Relaxed surfaces of WTeSe (P31c)

Miller indices refer to the conventional cell with roughly a = 12.3 Å, c = 14.2 Å. A slab's termination, or an adsorbate's site, needn't be the most stable one. Unless it was free, the lattice is the bulk crystal's, which may come from another functional.

A (0001) slab (26 Se, 26 Te and 26 W atoms), relaxed in r2SCAN+rVV10 with the first 26 atoms held:
78
Lattice="12.3137 0 0 -6.1569 10.664 0 0 0 25.3645" pbc="T T F"
Te 1.895 0.557 10.848
Te 10.884 1.362 10.848
Te -2.359 4.654 10.836
Te 3.306 6.294 10.836
Te 5.692 8.744 10.848
Te -0.947 10.38 10.836
Te 7.575 2.191 10.854
Te 4.267 3.009 10.854
Te 0.949 3.821 10.857
Te 6.629 5.464 10.854
Te 0 7.109 10.857
Te -3.323 7.932 10.857
Te 2.373 9.576 10.857
Se 5.211 0.285 14.53
Se 8.531 1.087 14.508
Se -0.464 1.92 14.517
Se 2.833 2.733 14.508
Se 6.157 3.555 14.507
Se 9.462 4.37 14.53
Se 0.473 5.2 14.511
Se 3.798 6.009 14.53
Se 7.107 6.844 14.508
Se -1.89 7.654 14.511
Se 1.417 8.474 14.511
Se 4.726 9.302 14.517
Se -4.262 10.105 14.517
Se 1.893 0.55 7.38
Se 10.89 1.364 7.38
Se 7.575 2.189 7.378
Se 4.265 3.009 7.378
Se 0.948 3.826 7.377
Se -2.365 4.651 7.383
Se 6.63 5.466 7.378
Se 3.312 6.29 7.383
Se 0 7.109 7.377
Se -3.318 7.931 7.377
Se 5.687 8.749 7.38
Se 2.37 9.572 7.377
Se -0.947 10.387 7.383
W 0 0 8.993
W 8.992 0.822 8.991
W 5.684 1.642 8.992
W 2.372 2.466 8.991
W -0.942 3.276 8.991
W 8.05 4.101 8.992
W 4.737 4.921 8.992
W 1.411 5.738 8.991
W -1.893 6.573 8.991
W 7.106 7.377 8.991
W 3.791 8.21 8.991
W 0.482 9.017 8.991
W -2.849 9.842 8.991
W 0 0 16.127
W 3.308 0.823 16.128
W 6.64 1.647 16.129
W 9.947 2.454 16.128
W 0.95 3.287 16.13
W 4.263 4.09 16.129
W 7.567 4.927 16.129
W -1.42 5.743 16.128
W 1.893 6.563 16.128
W 5.215 7.388 16.128
W -3.785 8.198 16.13
W -0.473 9.022 16.128
W 2.835 9.843 16.13
Te 5.21 0.277 17.98
Te 8.527 1.093 17.988
Te -0.471 1.915 17.984
Te 2.84 2.733 17.988
Te 6.157 3.555 17.987
Te 9.469 4.374 17.98
Te 0.473 5.198 17.986
Te 3.791 6.014 17.98
Te 7.104 6.838 17.988
Te -1.892 7.655 17.986
Te 1.419 8.475 17.986
Te 4.734 9.299 17.984
Te -4.263 10.115 17.984

A (10-10) slab (52 Se, 52 Te and 52 W atoms), relaxed in r2SCAN+rVV10 with the first 86 atoms held:
156
Lattice="12.3137 0 0 0 14.2749 0 0 0 36.068" pbc="T T F"
W 7.562 3.573 12.299
W 4.738 10.71 12.29
Se 0.473 1.957 12.57
Te 0.473 5.438 12.57
Se 6.63 9.094 12.834
Te 6.629 12.575 12.834
W 10.895 3.573 13.114
W 1.405 10.71 13.105
Se 3.798 1.976 13.379
Te 3.797 5.42 13.38
Se 3.305 9.113 13.664
Te 3.306 12.557 13.664
W 1.892 3.573 13.933
W 10.421 10.71 13.95
Se 7.107 1.954 14.214
Te 7.106 5.44 14.213
Se 0 9.091 14.479
Te 0 12.578 14.479
W 7.107 10.71 14.744
W 5.218 3.572 14.761
Se 10.424 1.957 15.024
Te 10.424 5.438 15.025
Se 8.99 9.092 15.301
Te 8.991 12.578 15.302
W 8.531 3.573 15.566
W 3.791 10.71 15.584
Se 1.417 1.957 15.844
Te 1.418 5.438 15.843
Se 5.693 9.101 16.114
Te 5.692 12.569 16.114
W 11.841 3.573 16.39
W 0.487 10.71 16.383
Se 4.726 1.963 16.672
Te 4.727 5.432 16.672
Se 2.374 9.092 16.947
Te 2.373 12.578 16.946
W 2.832 3.573 17.212
W 9.461 10.71 17.21
Se 8.052 1.963 17.475
Te 8.052 5.432 17.477
Se 11.368 9.113 17.749
Te 11.367 12.557 17.75
W 6.157 3.573 18.034
W 6.157 10.71 18.034
Se 11.368 1.976 18.319
Te 11.367 5.42 18.318
Se 8.052 9.101 18.593
Te 8.052 12.569 18.591
W 9.461 3.572 18.858
W 2.832 10.71 18.856
Se 2.374 1.954 19.121
Te 2.373 5.44 19.122
Se 4.726 9.101 19.396
Te 4.727 12.569 19.396
W 0.487 3.573 19.685
W 11.841 10.71 19.678
Se 5.693 1.963 19.954
Te 5.692 5.432 19.954
Se 1.417 9.094 20.224
Te 1.418 12.575 20.225
W 3.791 3.572 20.484
W 8.531 10.71 20.502
Se 8.99 1.954 20.767
Te 8.991 5.44 20.766
Se 10.424 9.094 21.044
Te 10.424 12.575 21.043
W 7.107 3.573 21.324
W 5.218 10.71 21.307
Se 0 1.954 21.589
Te 0 5.441 21.589
Se 7.107 9.092 21.854
Te 7.106 12.578 21.855
W 10.421 3.573 22.118
W 1.892 10.71 22.135
Se 3.305 1.976 22.404
Te 3.306 5.42 22.404
Se 3.798 9.113 22.689
Te 3.797 12.557 22.688
W 1.405 3.573 22.963
W 10.895 10.71 22.954
Se 6.63 1.957 23.234
Te 6.629 5.438 23.234
Se 0.473 9.094 23.498
Te 0.473 12.575 23.498
W 4.738 3.573 23.778
W 7.562 10.71 23.769
Te 4.749 5.844 6.928
Te 1.463 13.428 7.19
Te 6.958 12.072 7.413
Se 5.391 1.941 7.668
Se 2.006 9.609 7.913
Te 8.554 4.882 8.173
Se 8.74 1.658 8.477
Se 10.987 9.592 8.506
W 0.546 11.49 8.498
W 4.524 4.017 8.635
W 8.796 10.886 8.88
Te 10.451 12.923 8.865
Te 11.871 5.251 9.104
Se 11.92 1.884 9.313
W 6.842 3.052 9.268
W 6.2 10.657 9.507
Se 7.784 8.735 9.675
Se 2.918 2.219 9.853
W 10.023 3.31 9.894
Te 2.766 5.506 10.12
W 2.364 10.516 10.116
Te 4.333 12.501 10.186
Se 4.42 9.012 10.322
Te 6.16 5.355 10.578
W 0.923 3.583 10.679
W 11.303 10.764 10.769
Te 0.948 12.663 11.019
Se 6.147 1.743 11.215
Se 0.849 8.992 11.316
W 8.068 10.662 11.445
W 4.303 3.574 11.517
Te 9.489 5.365 11.589
Se 9.447 1.913 11.88
Se 9.963 9.061 12.086
Te 9.87 12.598 12.055
Se 9.963 1.924 23.982
Te 9.87 5.461 24.013
Se 9.447 9.05 24.188
Te 9.489 12.503 24.479
W 8.068 3.525 24.623
W 4.303 10.711 24.551
Se 0.849 1.854 24.752
Se 6.147 8.88 24.853
Te 0.948 5.525 25.049
W 11.303 3.626 25.299
W 0.923 10.72 25.389
Te 6.16 12.492 25.49
Se 4.42 1.875 25.746
Te 4.333 5.364 25.882
Te 2.766 12.644 25.948
W 2.364 3.379 25.952
Se 2.918 9.357 26.215
W 10.023 10.448 26.174
Se 7.784 1.598 26.393
W 6.2 3.519 26.561
Se 11.92 9.021 26.755
W 6.842 10.189 26.8
Te 11.871 12.388 26.964
W 8.796 3.748 27.188
Te 10.451 5.785 27.203
W 4.524 11.154 27.433
Se 10.987 2.455 27.562
W 0.546 4.352 27.57
Se 8.74 8.795 27.591
Te 8.554 12.019 27.895
Se 2.006 2.472 28.155
Se 5.391 9.079 28.4
Te 6.958 4.934 28.655
Te 1.463 6.291 28.878
Te 4.749 12.981 29.14

A (10-12) slab (52 Se, 52 Te and 52 W atoms), relaxed in r2SCAN+rVV10 with the first 82 atoms held:
156
Lattice="12.3137 0 0 0 25.6643 0 0 0 30.1063" pbc="T T F"
Se 4.267 11.53 11.933
Se 8.99 24.13 12.085
W 1.405 1.191 12.208
Te 4.267 4.494 12.242
W 4.738 14.016 12.213
Se 7.574 10.849 12.389
Te 0 16.874 12.548
Se 5.693 23.46 12.544
W 10.421 0.489 12.678
Te 0.949 3.821 12.696
W 8.048 13.335 12.669
Se 10.882 10.163 12.855
Te 3.306 16.185 12.984
Se 2.374 22.763 13
Te 9.954 3.117 13.142
W 11.375 12.647 13.129
W 7.107 25.494 13.12
Se 1.895 9.496 13.302
Te 6.629 15.506 13.46
Se 11.368 22.108 13.464
Te 6.629 2.453 13.608
W 2.374 11.978 13.577
W 3.791 24.795 13.587
Se 5.211 8.802 13.781
Te 9.954 14.822 13.896
Se 8.052 21.4 13.923
W 5.684 11.293 14.036
W 0.487 24.131 14.032
Te 3.306 1.754 14.054
Se 8.531 8.123 14.21
Te 0.949 14.141 14.377
Se 4.726 20.732 14.37
Te 0 1.088 14.525
W 8.989 10.61 14.493
W 9.461 23.444 14.491
Se 11.85 7.436 14.68
Te 4.267 13.465 14.826
Se 1.417 20.04 14.826
W 0 9.927 14.95
W 6.157 22.759 14.95
Te 8.991 0.405 14.982
Se 2.833 6.756 15.125
Te 7.575 12.785 15.281
Se 10.424 19.359 15.281
W 3.304 9.242 15.408
W 2.832 22.076 15.407
Te 5.692 25.389 15.427
Se 6.157 6.073 15.582
Te 10.884 12.093 15.737
Se 7.107 18.685 15.73
W 6.644 8.555 15.868
W 11.841 21.393 15.864
Te 2.373 24.703 15.897
Se 9.462 5.407 16.054
Te 1.895 11.424 16.185
Se 3.798 18.002 16.212
W 9.948 7.891 16.312
W 8.531 20.708 16.323
Te 11.367 24.023 16.327
Se 0.473 4.707 16.5
Te 5.21 10.719 16.643
Se 0.473 17.32 16.646
W 0.951 7.193 16.78
W 5.218 20.039 16.77
Te 8.052 23.33 16.805
Se 3.798 4.045 16.965
Te 8.53 10.062 17.107
Se 9.462 16.641 17.123
W 4.264 6.533 17.222
W 1.892 19.351 17.231
Te 4.727 22.661 17.252
Se 7.107 3.339 17.412
Te 11.849 9.366 17.562
Se 6.157 15.951 17.559
W 7.562 5.831 17.691
W 10.895 18.671 17.686
Te 1.418 21.976 17.718
Se 10.424 2.668 17.865
Te 2.834 8.695 18.022
W 10.895 5.153 18.145
W 7.562 17.993 18.14
Te 10.424 21.296 18.173
Se 8.148 17.766 7.279
Se 11.566 17.677 7.678
Se 7.668 3.894 8.196
Se 2.35 16.934 8.292
Se 11.2 4.029 8.477
Se 5.671 16.479 8.787
Se 8.987 15.152 9.172
Se 4.456 2.52 9.257
W 9.73 17.48 9.259
W 7.409 18.416 9.459
Se 0.987 1.471 9.588
Se 0 14.806 9.696
Te 8.847 20.646 9.695
W 0.461 17.257 9.818
W 9.139 4.043 10.114
Se 3.317 14.237 10.113
Se 9.889 1.31 10.195
W 6.348 3.861 10.377
Te 11.362 5.691 10.354
W 3.721 16.731 10.409
Se 6.525 0.216 10.625
Se 6.598 13.472 10.568
W 2.439 3.148 10.67
Te 11.341 19.54 10.707
W 11.718 2.985 10.81
W 7.09 15.924 10.835
Te 2.354 18.979 10.974
Se 9.954 12.824 11.056
Te 7.713 6.013 11.249
Se 3.299 25.403 11.204
W 10.395 15.328 11.274
W 7.754 2.19 11.367
Se 0.952 12.188 11.486
Te 5.645 18.307 11.561
Se 12.293 24.782 11.644
W 4.764 1.746 11.752
W 1.425 14.673 11.779
Te 8.948 17.624 11.882
Se 2.792 15.325 17.681
Se 1.555 1.949 18.163
W 1.686 4.558 18.528
Te 6.138 7.958 18.549
W 4.207 17.203 18.612
Te 7.094 20.598 18.639
Se 11.912 14.512 18.809
Se 8.614 13.839 18.901
Se 4.734 1.351 19.004
Te 9.442 7.283 18.972
W 0.973 16.652 19.018
W 5.514 3.899 19.113
Te 3.796 19.838 19.11
W 8.354 4.089 19.335
Se 5.47 12.996 19.266
Te 0.42 6.691 19.45
W 9.91 15.946 19.524
Te 0.492 19.228 19.562
W 0.065 3.058 19.746
Se 2.09 12.485 19.784
W 3.551 14.423 19.843
W 6.739 15.123 19.816
W 2.972 2.845 20.024
Te 9.451 18.562 20.004
Te 3.625 5.586 20.117
Te 6.154 17.696 20.484
Te 10.502 4.522 20.989
W 1.193 14.445 20.958
Te 2.828 16.763 21.057
Te 5.484 2.395 21.34
Te 6.863 5.073 21.317
Te 11.779 16.535 21.401
Te 8.578 15.596 21.822
Te 5.236 14.587 22.024
Te 1.321 2.593 22.062
Te 1.258 13.84 23.385

A (10-11) slab (52 Se, 52 Te and 52 W atoms), relaxed in r2SCAN+rVV10 with the first 72 atoms held:
156
Lattice="12.3137 0 0 6.1569 17.8184 0 0 0 31.9169" pbc="T T F"
Se 3.305 3.534 11.972
Se 8.531 12.351 12.06
W 12.314 14.298 12.157
Te 10.884 16.603 12.179
W 13.719 5.148 12.48
Se 12.314 3.028 12.612
Te 9.954 7.275 12.72
Se 11.85 11.86 12.733
W 15.618 13.805 12.817
Te 14.209 16.121 12.823
W 10.421 4.643 13.157
Se 8.99 2.537 13.271
Te 6.629 6.804 13.38
Se 15.147 11.366 13.378
W 6.644 13.31 13.48
Te 17.524 15.608 13.49
W 7.107 4.167 13.793
Se 5.693 2.058 13.927
Te 3.306 6.293 14.033
Se 6.157 10.874 14.036
W 9.948 12.832 14.12
Te 8.53 15.143 14.147
W 3.791 3.664 14.466
Se 2.374 1.552 14.589
Te 12.314 5.822 14.699
Se 9.462 10.403 14.703
W 13.264 12.329 14.793
Te 11.849 14.639 14.808
W 12.801 3.186 15.107
Se 11.368 1.089 15.245
Te 8.991 5.33 15.358
Se 12.787 9.892 15.356
W 4.264 11.854 15.43
Te 15.148 14.159 15.464
W 9.461 2.691 15.769
Se 8.052 0.574 15.913
Te 5.692 4.836 16.004
Se 3.798 9.423 16.015
W 7.562 11.349 16.106
Te 6.157 13.667 16.123
W 6.157 2.198 16.429
Se 4.726 0.094 16.557
Te 2.373 4.346 16.675
Se 7.107 8.906 16.672
W 10.895 10.861 16.759
Te 9.463 13.163 16.764
W 2.832 1.706 17.088
Se 7.574 17.411 17.217
Te 11.367 3.848 17.307
Se 10.424 8.423 17.322
W 14.205 10.37 17.415
Te 12.786 12.681 17.439
W 11.841 1.214 17.746
Se 16.581 16.921 17.873
Te 8.052 3.354 17.988
Se 13.731 7.933 17.979
W 5.218 9.875 18.078
Te 16.111 12.181 18.078
W 8.531 0.721 18.406
Se 13.264 16.434 18.521
Te 4.727 2.872 18.633
Se 4.726 7.442 18.646
W 8.531 9.393 18.723
Te 7.106 11.699 18.758
W 5.218 0.239 19.051
Se 9.955 15.951 19.203
Te 1.418 2.381 19.3
Se 8.052 6.961 19.29
W 11.841 8.9 19.384
Te 10.424 11.211 19.406
W 8.048 17.562 19.714
Te 10.424 1.891 19.956
Te 9.437 0.082 5.96
Te 8.16 8.889 6.45
Te 5.512 0.046 6.92
Se 14.299 6.461 7.179
Te 0.428 0.228 7.498
Se 9.867 15.591 7.474
Te 4.598 8.264 7.555
Se 10.766 6.172 7.938
W 13.983 17.194 7.863
Se 13.277 14.915 8.21
W 16.577 16.825 8.186
W 8.761 7.656 8.507
Se 7.603 5.492 8.672
W 12.797 7.496 8.788
Se 16.555 14.5 8.788
Te 14.4 9.604 8.854
W 8.178 16.554 8.919
Te 3.745 0.752 9.269
Se 4.402 5.027 9.34
W 5.848 7.098 9.424
Se 7.545 14.2 9.478
W 11.447 16.261 9.454
Te 10.792 9.129 9.603
W 2.868 6.933 9.667
Se 13.311 5.018 9.928
Se 10.858 13.854 10.132
Te 7.195 0.305 10.211
W 14.705 15.641 10.231
W 11.103 6.44 10.504
Te 7.599 8.749 10.602
Te 16.589 17.673 10.64
Se 9.901 4.273 10.693
Se 14.187 13.232 10.818
W 5.667 15.28 10.798
W 8.097 6.027 11.189
Se 6.63 3.952 11.362
Te 4.364 8.296 11.372
Se 5.215 12.838 11.438
W 8.935 14.791 11.518
Te 7.546 17.152 11.451
Te 13.303 7.755 11.649
W 4.739 5.609 11.818
Se 11.285 6.439 19.74
Se 6.625 15.468 19.763
W 15.138 8.312 20.062
Te 13.776 10.646 20.112
Se 15.565 14.963 20.278
W 17.043 17.056 20.366
Se 2.331 5.831 20.631
Te 7.121 1.338 20.659
W 6.195 7.857 20.724
Te 4.698 10.113 20.774
Se 12.258 14.364 20.895
Se 5.865 5.275 20.967
W 13.696 16.503 21.04
Te 3.798 0.877 21.301
W 9.473 7.438 21.276
Te 8.038 9.719 21.403
Se 9.056 4.838 21.512
Se 8.976 13.867 21.543
W 10.431 16.044 21.652
W 12.372 6.755 21.892
Te 0.476 0.33 21.972
Te 11.394 9.192 22.102
Se 5.677 13.365 22.086
W 7.109 15.502 22.259
W 4.149 6.199 22.461
W 16.156 14.84 22.653
Te 15.642 17.482 22.692
Te 14.621 8.232 22.821
W 7.237 5.838 23.003
W 10.621 5.612 23.197
W 12.284 14.43 23.307
Te 12.342 17.038 23.405
Te 5.741 8.02 23.517
Se 12.801 4.922 23.648
Se 14.651 13.435 23.808
W 9.943 14.076 23.757
Se 3.655 4.665 24.032
Te 9.004 16.513 24.028
Te 9.123 7.55 24.113
Te 5.668 15.669 24.522
Se 7.011 4.233 24.568
Se 11.449 12.718 24.988
